Relaxed structures: P-4m2 AlGaAs2(100) [zincblende (110)] on P63/mmc InSe(0001)

6 cells of AlGaAs2(100) on 10 of InSe(0001), with [011] along [1-100]; the film is strained by +2.7% and +0.5% in the plane and −0.6% along its normal. The learned potential PET-MAD placed the film on the substrate, for up to three pairs of terminations. DFT then relaxed up to 6 Å on each side of the interface, with the rest of the substrate held and the rest of the film rigid, and the same atoms of each slab alone.

The interface (36 Al, 72 As, 36 Ga, 60 In and 60 Se atoms), relaxed in r2SCAN+rVV10:
264
Lattice="0 6.9726 0 -20.1282 0 0 0 0 61.44" pbc="T T F"
Se -20.122 2.33 6.857
Se -16.096 2.33 6.857
Se -12.07 2.33 6.857
Se -8.045 2.33 6.857
Se -4.019 2.33 6.857
Se -18.109 5.816 6.857
Se -14.083 5.816 6.857
Se -10.058 5.816 6.857
Se -6.032 5.816 6.857
Se -2.006 5.816 6.857
In -18.11 1.17 8.126
In -14.084 1.17 8.126
In -10.058 1.17 8.126
In -6.033 1.17 8.126
In -2.007 1.17 8.126
In -20.122 4.656 8.126
In -16.097 4.656 8.126
In -12.071 4.656 8.126
In -8.045 4.656 8.126
In -4.02 4.656 8.126
In -18.115 1.162 10.924
In -14.09 1.162 10.924
In -10.064 1.162 10.924
In -6.038 1.162 10.924
In -2.013 1.162 10.924
In -16.102 4.648 10.924
In -12.077 4.648 10.924
In -8.051 4.648 10.924
In -4.026 4.648 10.924
In 0 4.648 10.924
Se -16.102 2.324 12.192
Se -12.077 2.324 12.192
Se -8.051 2.324 12.192
Se -4.026 2.324 12.192
Se 0 2.324 12.192
Se -18.115 5.81 12.192
Se -14.09 5.81 12.192
Se -10.064 5.81 12.192
Se -6.038 5.81 12.192
Se -2.013 5.81 12.192
Se -18.115 1.162 15.321
Se -14.09 1.162 15.321
Se -10.064 1.162 15.321
Se -6.038 1.162 15.321
Se -2.013 1.162 15.321
Se -16.102 4.648 15.321
Se -12.077 4.648 15.321
Se -8.051 4.648 15.321
Se -4.026 4.648 15.321
Se 0 4.648 15.321
In -16.102 2.324 16.588
In -12.077 2.324 16.588
In -8.051 2.324 16.588
In -4.026 2.324 16.588
In 0 2.324 16.588
In -18.115 5.81 16.588
In -14.09 5.81 16.588
In -10.064 5.81 16.588
In -6.038 5.81 16.588
In -2.013 5.81 16.588
In -16.102 2.324 19.38
In -12.077 2.324 19.38
In -8.051 2.324 19.38
In -4.026 2.324 19.38
In 0 2.324 19.38
In -18.115 5.81 19.38
In -14.09 5.81 19.38
In -10.064 5.81 19.38
In -6.038 5.81 19.38
In -2.013 5.81 19.38
Se -18.115 1.162 20.647
Se -14.09 1.162 20.647
Se -10.064 1.162 20.647
Se -6.038 1.162 20.647
Se -2.013 1.162 20.647
Se -16.102 4.648 20.647
Se -12.077 4.648 20.647
Se -8.051 4.648 20.647
Se -4.026 4.648 20.647
Se 0 4.648 20.647
Se -16.102 2.324 23.776
Se -12.077 2.324 23.776
Se -8.051 2.324 23.776
Se -4.026 2.324 23.776
Se 0 2.324 23.776
Se -18.115 5.81 23.776
Se -14.09 5.81 23.776
Se -10.064 5.81 23.776
Se -6.038 5.81 23.776
Se -2.013 5.81 23.776
In -18.121 1.166 25.014
In -14.088 1.159 25.049
In -10.065 1.167 25.044
In -2.005 1.158 25.044
In -16.099 4.65 25.028
In 0 4.644 25.042
In -12.082 4.652 25.038
In -4.027 4.651 25.039
In -6.041 1.16 25.054
In -8.048 4.647 25.063
In -1.981 1.124 27.831
In -18.131 1.181 27.769
In -14.103 1.166 27.842
In -10.072 1.187 27.837
In -4.016 4.634 27.824
In -0.004 4.618 27.825
In -16.083 4.658 27.798
In -12.105 4.684 27.821
In -6.05 1.149 27.859
In -8.058 4.643 27.877
Se -16.139 2.33 29.048
Se -18.105 5.831 29.014
Se -20.114 2.304 29.119
Se -3.994 2.297 29.067
Se -12.093 2.367 29.096
Se -14.111 5.821 29.132
Se -10.089 5.831 29.091
Se -6.021 5.792 29.141
Se -2.006 5.77 29.105
Se -8.06 2.311 29.151
As -11.857 0.579 32.326
As -1.8 0.623 32.338
As -5.164 2.93 32.343
As -8.5 5.24 32.331
As -15.19 2.934 32.368
As -18.585 5.23 32.37
Al -6.149 5.067 32.941
Al -19.578 0.401 32.969
Al -9.503 0.394 32.951
Al -12.835 2.716 32.959
Al -2.809 2.742 32.967
Al -16.221 5.049 32.977
As -18.471 1.902 34.525
Ga -15.969 1.907 34.47
As -8.414 1.9 34.519
Ga -5.918 1.918 34.463
Ga -19.337 4.225 34.486
As -11.75 4.221 34.523
Ga -9.254 4.231 34.456
As -1.708 4.241 34.527
Ga -12.609 6.544 34.452
As -15.113 6.555 34.523
As -5.059 6.565 34.515
Ga -2.562 6.567 34.452
Al -19.351 0.724 36.523
As -11.785 0.717 36.497
Al -9.286 0.723 36.521
As -1.723 0.725 36.498
As -15.135 3.048 36.506
Al -12.636 3.046 36.52
As -5.078 3.05 36.503
Al -2.58 3.052 36.522
As -18.491 5.371 36.511
Al -15.991 5.374 36.522
As -8.426 5.37 36.499
Al -5.928 5.379 36.516
As -18.486 1.894 38.499
Ga -15.988 1.889 38.499
As -8.422 1.894 38.499
Ga -5.924 1.889 38.499
Ga -19.343 4.213 38.499
As -11.777 4.218 38.499
Ga -9.279 4.213 38.499
As -1.713 4.218 38.499
As -15.132 6.542 38.499
Ga -12.633 6.537 38.499
As -5.068 6.542 38.499
Ga -2.569 6.537 38.499
Al -19.338 0.722 40.484
As -11.764 0.732 40.484
Al -9.274 0.722 40.484
As -1.7 0.732 40.484
Al -12.629 3.046 40.484
Al -2.565 3.046 40.484
As -15.118 3.056 40.484
As -5.054 3.056 40.484
As -18.473 5.38 40.484
Al -15.984 5.37 40.484
As -8.409 5.38 40.484
Al -5.92 5.37 40.484
As -18.486 1.894 42.469
Ga -15.988 1.889 42.469
As -8.422 1.894 42.469
Ga -5.924 1.889 42.469
Ga -19.343 4.213 42.469
As -11.777 4.218 42.469
Ga -9.279 4.213 42.469
As -1.713 4.218 42.469
As -15.132 6.542 42.469
Ga -12.633 6.537 42.469
As -5.068 6.542 42.469
Ga -2.569 6.537 42.469
Al -19.338 0.722 44.455
As -11.764 0.732 44.454
Al -9.274 0.722 44.455
As -1.7 0.732 44.454
Al -12.629 3.046 44.455
Al -2.565 3.046 44.455
As -15.118 3.056 44.454
As -5.054 3.056 44.454
As -18.473 5.38 44.454
Al -15.984 5.37 44.455
As -8.409 5.38 44.454
Al -5.92 5.37 44.455
As -18.486 1.894 46.439
Ga -15.988 1.889 46.44
As -8.422 1.894 46.439
Ga -5.924 1.889 46.44
Ga -19.343 4.213 46.44
As -11.777 4.218 46.439
Ga -9.279 4.213 46.44
As -1.713 4.218 46.439
As -15.132 6.542 46.439
Ga -12.633 6.537 46.44
As -5.068 6.542 46.439
Ga -2.569 6.537 46.44
Al -19.338 0.722 48.425
As -11.764 0.732 48.425
Al -9.274 0.722 48.425
As -1.7 0.732 48.425
Al -12.629 3.046 48.425
Al -2.565 3.046 48.425
As -15.118 3.056 48.425
As -5.054 3.056 48.425
As -18.473 5.38 48.425
Al -15.984 5.37 48.425
As -8.409 5.38 48.425
Al -5.92 5.37 48.425
As -18.494 1.86 50.429
Ga -15.988 1.868 50.392
As -8.43 1.86 50.429
Ga -5.924 1.868 50.392
Ga -19.343 4.192 50.392
As -11.785 4.184 50.429
Ga -9.279 4.192 50.392
As -1.721 4.184 50.429
As -15.14 6.509 50.429
Ga -12.634 6.516 50.392
As -5.075 6.509 50.429
Ga -2.569 6.516 50.392
As -11.753 0.74 52.381
As -1.689 0.74 52.381
As -15.108 3.065 52.381
As -5.044 3.065 52.381
As -18.463 5.389 52.381
As -8.399 5.389 52.381
Al -19.327 0.724 52.484
Al -9.263 0.724 52.484
Al -12.618 3.048 52.484
Al -2.554 3.048 52.484
Al -15.973 5.373 52.484
Al -5.908 5.373 52.484
Ga -16.223 1.546 53.913
Ga -6.159 1.546 53.913
Ga -19.578 3.871 53.913
Ga -9.514 3.871 53.913
Ga -12.868 6.195 53.913
Ga -2.804 6.195 53.913
As -18.566 1.757 54.59
As -8.501 1.757 54.59
As -11.856 4.081 54.59
As -1.792 4.081 54.59
As -15.211 6.405 54.59
As -5.147 6.405 54.59

The strained slab of P-4m2 AlGaAs2(100) [zincblende (110)] alone (36 Al, 72 As and 36 Ga atoms), relaxed in r2SCAN+rVV10:
144
Lattice="0 6.9726 0 -20.1282 0 0 0 0 35.84" pbc="T T F"
As -11.863 0.598 6.79
As -1.799 0.598 6.791
As -15.217 2.921 6.79
As -5.153 2.923 6.791
As -18.571 5.246 6.791
As -8.509 5.247 6.79
Al -19.581 0.39 7.438
Al -9.518 0.391 7.438
Al -12.871 2.714 7.437
Al -2.808 2.714 7.438
Al -16.226 5.038 7.438
Al -6.163 5.039 7.438
Ga -15.978 1.903 8.907
Ga -5.915 1.904 8.908
Ga -19.333 4.228 8.908
Ga -9.269 4.228 8.908
Ga -12.624 6.552 8.907
Ga -2.56 6.552 8.908
As -18.477 1.903 8.982
As -8.413 1.904 8.982
As -11.768 4.228 8.982
As -1.703 4.228 8.982
As -15.122 6.551 8.982
As -5.058 6.552 8.982
Al -19.352 0.724 10.979
As -11.788 0.72 10.952
Al -9.289 0.724 10.979
As -1.724 0.72 10.952
As -15.143 3.044 10.952
Al -12.643 3.048 10.978
As -5.079 3.045 10.952
Al -2.579 3.048 10.979
As -18.497 5.369 10.952
Al -15.997 5.372 10.979
As -8.433 5.369 10.952
Al -5.934 5.372 10.978
As -18.488 1.893 12.953
Ga -15.99 1.888 12.953
As -8.424 1.893 12.953
Ga -5.926 1.888 12.953
Ga -19.345 4.213 12.953
As -11.779 4.218 12.953
Ga -9.281 4.213 12.953
As -1.715 4.218 12.953
As -15.134 6.542 12.953
Ga -12.635 6.537 12.953
As -5.07 6.542 12.953
Ga -2.571 6.537 12.953
Al -19.34 0.722 14.939
As -11.766 0.731 14.938
Al -9.276 0.722 14.939
As -1.702 0.731 14.938
Al -12.631 3.046 14.939
Al -2.567 3.046 14.939
As -15.12 3.055 14.938
As -5.056 3.055 14.938
As -18.475 5.38 14.938
Al -15.986 5.37 14.939
As -8.411 5.38 14.938
Al -5.922 5.37 14.939
As -18.488 1.893 16.923
Ga -15.99 1.888 16.924
As -8.424 1.893 16.923
Ga -5.926 1.888 16.924
Ga -19.345 4.213 16.924
As -11.779 4.218 16.923
Ga -9.281 4.213 16.924
As -1.715 4.218 16.923
As -15.134 6.542 16.923
Ga -12.635 6.537 16.924
As -5.07 6.542 16.923
Ga -2.571 6.537 16.924
Al -19.34 0.722 18.909
As -11.766 0.731 18.909
Al -9.276 0.722 18.909
As -1.702 0.731 18.909
Al -12.631 3.046 18.909
Al -2.567 3.046 18.909
As -15.12 3.055 18.909
As -5.056 3.055 18.909
As -18.475 5.38 18.909
Al -15.986 5.37 18.909
As -8.411 5.38 18.909
Al -5.922 5.37 18.909
As -18.488 1.893 20.893
Ga -15.99 1.888 20.894
As -8.424 1.893 20.893
Ga -5.926 1.888 20.894
Ga -19.345 4.213 20.894
As -11.779 4.218 20.893
Ga -9.281 4.213 20.894
As -1.715 4.218 20.893
As -15.134 6.542 20.893
Ga -12.635 6.537 20.894
As -5.07 6.542 20.893
Ga -2.571 6.537 20.894
Al -19.34 0.722 22.879
As -11.766 0.731 22.879
Al -9.276 0.722 22.879
As -1.702 0.731 22.879
Al -12.631 3.046 22.879
Al -2.567 3.046 22.879
As -15.12 3.055 22.879
As -5.056 3.055 22.879
As -18.475 5.38 22.879
Al -15.986 5.37 22.879
As -8.411 5.38 22.879
Al -5.922 5.37 22.879
Ga -15.99 1.867 24.846
Ga -5.926 1.867 24.846
Ga -19.345 4.191 24.846
Ga -9.281 4.191 24.846
Ga -12.636 6.516 24.846
Ga -2.571 6.516 24.846
As -18.496 1.86 24.883
As -8.432 1.86 24.883
As -11.787 4.184 24.883
As -1.723 4.184 24.883
As -15.142 6.508 24.883
As -5.077 6.508 24.883
As -11.755 0.74 26.835
As -1.691 0.74 26.835
As -15.11 3.064 26.835
As -5.046 3.064 26.835
As -18.465 5.388 26.835
As -8.401 5.388 26.835
Al -19.329 0.724 26.938
Al -9.265 0.724 26.938
Al -12.62 3.048 26.938
Al -2.556 3.048 26.938
Al -15.975 5.372 26.938
Al -5.91 5.372 26.938
Ga -16.225 1.546 28.367
Ga -6.161 1.546 28.367
Ga -19.579 3.87 28.367
Ga -9.515 3.87 28.367
Ga -12.87 6.194 28.367
Ga -2.806 6.194 28.367
As -18.567 1.756 29.045
As -8.503 1.756 29.045
As -11.858 4.08 29.045
As -1.794 4.08 29.045
As -15.213 6.405 29.045
As -5.149 6.405 29.045

The interface (36 Al, 72 As, 36 Ga, 60 In and 60 Se atoms), relaxed in r2SCAN+rVV10:
264
Lattice="0 6.9726 0 -20.1282 0 0 0 0 61.44" pbc="T T F"
Se -20.122 2.33 6.821
Se -16.096 2.33 6.821
Se -12.07 2.33 6.821
Se -8.045 2.33 6.821
Se -4.019 2.33 6.821
Se -18.109 5.816 6.821
Se -14.083 5.816 6.821
Se -10.058 5.816 6.821
Se -6.032 5.816 6.821
Se -2.006 5.816 6.821
In -18.11 1.17 8.091
In -14.084 1.17 8.091
In -10.058 1.17 8.091
In -6.033 1.17 8.091
In -2.007 1.17 8.091
In -20.122 4.656 8.091
In -16.097 4.656 8.091
In -12.071 4.656 8.091
In -8.045 4.656 8.091
In -4.02 4.656 8.091
In -18.115 1.162 10.889
In -14.09 1.162 10.889
In -10.064 1.162 10.889
In -6.038 1.162 10.889
In -2.013 1.162 10.889
In -16.102 4.648 10.889
In -12.077 4.648 10.889
In -8.051 4.648 10.889
In -4.026 4.648 10.889
In 0 4.648 10.889
Se -16.102 2.324 12.156
Se -12.077 2.324 12.156
Se -8.051 2.324 12.156
Se -4.026 2.324 12.156
Se 0 2.324 12.156
Se -18.115 5.81 12.156
Se -14.09 5.81 12.156
Se -10.064 5.81 12.156
Se -6.038 5.81 12.156
Se -2.013 5.81 12.156
Se -18.115 1.162 15.285
Se -14.09 1.162 15.285
Se -10.064 1.162 15.285
Se -6.038 1.162 15.285
Se -2.013 1.162 15.285
Se -16.102 4.648 15.285
Se -12.077 4.648 15.285
Se -8.051 4.648 15.285
Se -4.026 4.648 15.285
Se 0 4.648 15.285
In -16.102 2.324 16.553
In -12.077 2.324 16.553
In -8.051 2.324 16.553
In -4.026 2.324 16.553
In 0 2.324 16.553
In -18.115 5.81 16.553
In -14.09 5.81 16.553
In -10.064 5.81 16.553
In -6.038 5.81 16.553
In -2.013 5.81 16.553
In -16.102 2.324 19.344
In -12.077 2.324 19.344
In -8.051 2.324 19.344
In -4.026 2.324 19.344
In 0 2.324 19.344
In -18.115 5.81 19.344
In -14.09 5.81 19.344
In -10.064 5.81 19.344
In -6.038 5.81 19.344
In -2.013 5.81 19.344
Se -18.115 1.162 20.611
Se -14.09 1.162 20.611
Se -10.064 1.162 20.611
Se -6.038 1.162 20.611
Se -2.013 1.162 20.611
Se -16.102 4.648 20.611
Se -12.077 4.648 20.611
Se -8.051 4.648 20.611
Se -4.026 4.648 20.611
Se 0 4.648 20.611
Se -16.102 2.324 23.741
Se -12.077 2.324 23.741
Se -8.051 2.324 23.741
Se -4.026 2.324 23.741
Se 0 2.324 23.741
Se -18.115 5.81 23.741
Se -14.09 5.81 23.741
Se -10.064 5.81 23.741
Se -6.038 5.81 23.741
Se -2.013 5.81 23.741
In -18.12 1.167 24.999
In -14.088 1.161 25.025
In -10.064 1.164 25.008
In -6.041 1.159 25.004
In -2.008 1.161 24.996
In -12.08 4.648 25.015
In -8.045 4.644 25.012
In 0 4.646 25.009
In -16.102 4.651 25.01
In -4.03 4.653 24.982
In -4.032 4.662 27.743
In -10.054 1.149 27.801
In -6.045 1.133 27.788
In -18.138 1.196 27.78
In -14.1 1.161 27.837
In -1.989 1.16 27.772
In -12.087 4.641 27.817
In -8.027 4.613 27.806
In -0.013 4.648 27.801
In -16.11 4.669 27.805
Se -4.015 2.333 28.978
Se -10.041 5.783 29.045
Se -2.041 5.807 29.032
Se -18.134 5.851 29.045
Se -16.131 2.341 29.063
Se -12.063 2.315 29.093
Se -8.04 2.288 29.084
Se -0.014 2.333 29.092
Se -14.097 5.803 29.111
Se -6.021 5.792 29.077
As -14.484 2.003 32.364
As -4.443 1.997 32.415
As -17.845 4.314 32.369
As -7.793 4.345 32.365
As -11.149 6.672 32.374
As -1.056 6.668 32.387
Ga -12.147 1.814 33.032
Ga -2.086 1.802 33.048
Ga -15.498 4.118 33.021
Ga -5.451 4.126 33.04
Ga -18.84 6.44 33.035
Ga -8.801 6.459 33.033
Al -15.252 0.98 34.474
Al -5.205 0.976 34.513
Al -18.606 3.294 34.48
Al -8.554 3.311 34.473
Al -11.909 5.638 34.479
Al -1.838 5.63 34.48
As -17.739 0.986 34.57
As -7.694 0.998 34.573
As -11.041 3.328 34.568
As -0.97 3.32 34.57
As -14.398 5.636 34.562
As -4.331 5.639 34.57
As -14.419 2.111 36.522
As -4.352 2.115 36.538
As -17.773 4.433 36.524
As -7.712 4.438 36.521
As -11.069 6.764 36.525
As -0.999 6.76 36.525
Ga -11.919 2.122 36.555
Ga -1.851 2.117 36.558
Ga -15.273 4.441 36.555
Ga -5.21 4.441 36.559
Ga -18.626 6.763 36.557
Ga -8.57 6.767 36.559
As -17.762 0.971 38.527
Al -15.272 0.961 38.527
As -7.697 0.971 38.527
Al -5.208 0.961 38.527
Al -18.627 3.286 38.527
As -11.052 3.295 38.527
Al -8.563 3.286 38.527
As -0.988 3.295 38.527
As -14.407 5.619 38.527
Al -11.918 5.61 38.527
As -4.343 5.619 38.527
Al -1.854 5.61 38.527
As -14.42 2.133 40.512
Ga -11.922 2.128 40.512
As -4.356 2.133 40.512
Ga -1.858 2.128 40.512
As -17.775 4.457 40.512
Ga -15.277 4.452 40.512
As -7.711 4.457 40.512
Ga -5.213 4.452 40.512
Ga -18.631 6.776 40.512
As -11.066 6.782 40.512
Ga -8.567 6.776 40.512
As -1.002 6.782 40.512
As -17.762 0.971 42.497
Al -15.272 0.961 42.497
As -7.697 0.971 42.497
Al -5.208 0.961 42.497
Al -18.627 3.286 42.497
As -11.052 3.295 42.497
Al -8.563 3.286 42.497
As -0.988 3.295 42.497
As -14.407 5.619 42.497
Al -11.918 5.61 42.497
As -4.343 5.619 42.497
Al -1.854 5.61 42.497
As -14.42 2.133 44.482
Ga -11.922 2.128 44.483
As -4.356 2.133 44.482
Ga -1.858 2.128 44.483
As -17.775 4.457 44.482
Ga -15.277 4.452 44.483
As -7.711 4.457 44.482
Ga -5.213 4.452 44.483
Ga -18.631 6.776 44.483
As -11.066 6.782 44.482
Ga -8.567 6.776 44.483
As -1.002 6.782 44.482
As -17.762 0.971 46.467
Al -15.272 0.961 46.468
As -7.697 0.971 46.467
Al -5.208 0.961 46.468
Al -18.627 3.286 46.468
As -11.052 3.295 46.467
Al -8.563 3.286 46.468
As -0.988 3.295 46.467
As -14.407 5.619 46.467
Al -11.918 5.61 46.468
As -4.343 5.619 46.467
Al -1.854 5.61 46.468
As -14.42 2.133 48.452
Ga -11.922 2.128 48.453
As -4.356 2.133 48.452
Ga -1.858 2.128 48.453
As -17.775 4.457 48.452
Ga -15.277 4.452 48.453
As -7.711 4.457 48.452
Ga -5.213 4.452 48.453
Ga -18.631 6.776 48.453
As -11.066 6.782 48.452
Ga -8.567 6.776 48.453
As -1.002 6.782 48.452
As -17.783 0.963 50.447
Al -15.286 0.959 50.426
As -7.719 0.963 50.447
Al -5.222 0.959 50.426
Al -18.641 3.283 50.426
As -11.073 3.287 50.447
Al -8.577 3.283 50.426
As -1.009 3.287 50.447
As -14.428 5.612 50.447
Al -11.932 5.608 50.426
As -4.364 5.612 50.447
Al -1.868 5.608 50.426
As -14.408 2.14 52.417
As -4.344 2.14 52.417
As -17.763 4.464 52.417
As -7.699 4.464 52.417
As -11.054 6.788 52.417
As -0.99 6.788 52.417
Ga -11.907 2.139 52.494
Ga -1.843 2.139 52.494
Ga -15.262 4.463 52.494
Ga -5.198 4.463 52.494
Ga -18.616 6.787 52.494
Ga -8.552 6.787 52.494
Al -15.511 0.635 53.974
Al -5.447 0.635 53.974
Al -18.865 2.959 53.974
Al -8.801 2.959 53.974
Al -12.156 5.284 53.974
Al -2.092 5.284 53.974
As -17.858 0.838 54.611
As -7.794 0.838 54.611
As -11.148 3.163 54.611
As -1.084 3.163 54.611
As -14.503 5.487 54.611
As -4.439 5.487 54.611

The strained slab of P-4m2 AlGaAs2(100) [zincblende (110)] alone (36 Al, 72 As and 36 Ga atoms), relaxed in r2SCAN+rVV10:
144
Lattice="0 6.9726 0 -20.1282 0 0 0 0 35.84" pbc="T T F"
As -14.494 2.014 6.804
As -4.43 2.013 6.803
As -17.849 4.338 6.803
As -7.784 4.337 6.803
As -11.139 6.662 6.804
As -1.076 6.662 6.803
Ga -12.153 1.799 7.481
Ga -2.09 1.799 7.48
Ga -15.509 4.124 7.481
Ga -5.444 4.123 7.48
Ga -18.864 6.448 7.481
Ga -8.798 6.447 7.48
Al -15.261 0.983 8.907
Al -5.196 0.983 8.907
Al -18.616 3.308 8.907
Al -8.551 3.307 8.907
Al -11.906 5.631 8.907
Al -1.842 5.632 8.907
As -17.75 0.997 9.003
As -7.685 0.996 9.003
As -11.04 3.321 9.003
As -0.976 3.321 9.003
As -14.395 5.646 9.004
As -4.331 5.645 9.003
As -14.42 2.116 10.952
Ga -11.919 2.123 10.992
As -4.356 2.116 10.952
Ga -1.855 2.123 10.992
As -17.775 4.441 10.952
Ga -15.274 4.447 10.992
As -7.711 4.441 10.952
Ga -5.209 4.447 10.992
Ga -18.628 6.771 10.991
As -11.065 6.765 10.952
Ga -8.564 6.771 10.992
As -1.001 6.765 10.952
As -17.759 0.98 12.958
Al -15.27 0.971 12.958
As -7.695 0.98 12.958
Al -5.205 0.971 12.958
Al -18.624 3.295 12.958
As -11.049 3.305 12.958
Al -8.56 3.295 12.958
As -0.985 3.305 12.958
As -14.404 5.629 12.958
Al -11.915 5.619 12.958
As -4.34 5.629 12.958
Al -1.851 5.619 12.958
As -14.418 2.143 14.943
Ga -11.919 2.138 14.944
As -4.353 2.143 14.943
Ga -1.855 2.138 14.944
As -17.772 4.467 14.943
Ga -15.274 4.462 14.944
As -7.708 4.467 14.943
Ga -5.21 4.462 14.944
Ga -18.628 6.786 14.944
As -11.063 6.791 14.943
Ga -8.565 6.786 14.944
As -0.999 6.791 14.943
As -17.759 0.98 16.928
Al -15.27 0.971 16.929
As -7.695 0.98 16.928
Al -5.205 0.971 16.929
Al -18.624 3.295 16.929
As -11.049 3.305 16.928
Al -8.56 3.295 16.929
As -0.985 3.305 16.928
As -14.404 5.629 16.928
Al -11.915 5.619 16.929
As -4.34 5.629 16.928
Al -1.851 5.619 16.929
As -14.418 2.143 18.913
Ga -11.919 2.138 18.914
As -4.353 2.143 18.913
Ga -1.855 2.138 18.914
As -17.772 4.467 18.913
Ga -15.274 4.462 18.914
As -7.708 4.467 18.913
Ga -5.21 4.462 18.914
Ga -18.628 6.786 18.914
As -11.063 6.791 18.913
Ga -8.565 6.786 18.914
As -0.999 6.791 18.913
As -17.759 0.98 20.899
Al -15.27 0.971 20.899
As -7.695 0.98 20.899
Al -5.205 0.971 20.899
Al -18.624 3.295 20.899
As -11.049 3.305 20.899
Al -8.56 3.295 20.899
As -0.985 3.305 20.899
As -14.404 5.629 20.899
Al -11.915 5.619 20.899
As -4.34 5.629 20.899
Al -1.851 5.619 20.899
As -14.418 2.143 22.884
Ga -11.919 2.138 22.884
As -4.353 2.143 22.884
Ga -1.855 2.138 22.884
As -17.772 4.467 22.884
Ga -15.274 4.462 22.884
As -7.708 4.467 22.884
Ga -5.21 4.462 22.884
Ga -18.628 6.786 22.884
As -11.063 6.791 22.884
Ga -8.565 6.786 22.884
As -0.999 6.791 22.884
As -17.78 0.973 24.878
Al -15.284 0.969 24.858
As -7.716 0.973 24.878
Al -5.22 0.969 24.858
Al -18.638 3.293 24.858
As -11.07 3.297 24.878
Al -8.574 3.293 24.858
As -1.006 3.297 24.878
As -14.425 5.621 24.878
Al -11.929 5.617 24.858
As -4.361 5.621 24.878
Al -1.865 5.617 24.858
As -14.406 2.149 26.849
As -4.342 2.149 26.849
As -17.76 4.473 26.849
As -7.696 4.473 26.849
As -11.051 6.797 26.849
As -0.987 6.797 26.849
Ga -11.904 2.148 26.925
Ga -1.84 2.148 26.925
Ga -15.259 4.472 26.925
Ga -5.195 4.472 26.925
Ga -18.613 6.797 26.925
Ga -8.549 6.797 26.925
Al -15.508 0.644 28.405
Al -5.444 0.644 28.405
Al -18.862 2.969 28.405
Al -8.798 2.969 28.405
Al -12.153 5.293 28.405
Al -2.089 5.293 28.405
As -17.855 0.848 29.042
As -7.791 0.848 29.042
As -11.146 3.172 29.042
As -1.082 3.172 29.042
As -14.5 5.496 29.042
As -4.436 5.496 29.042
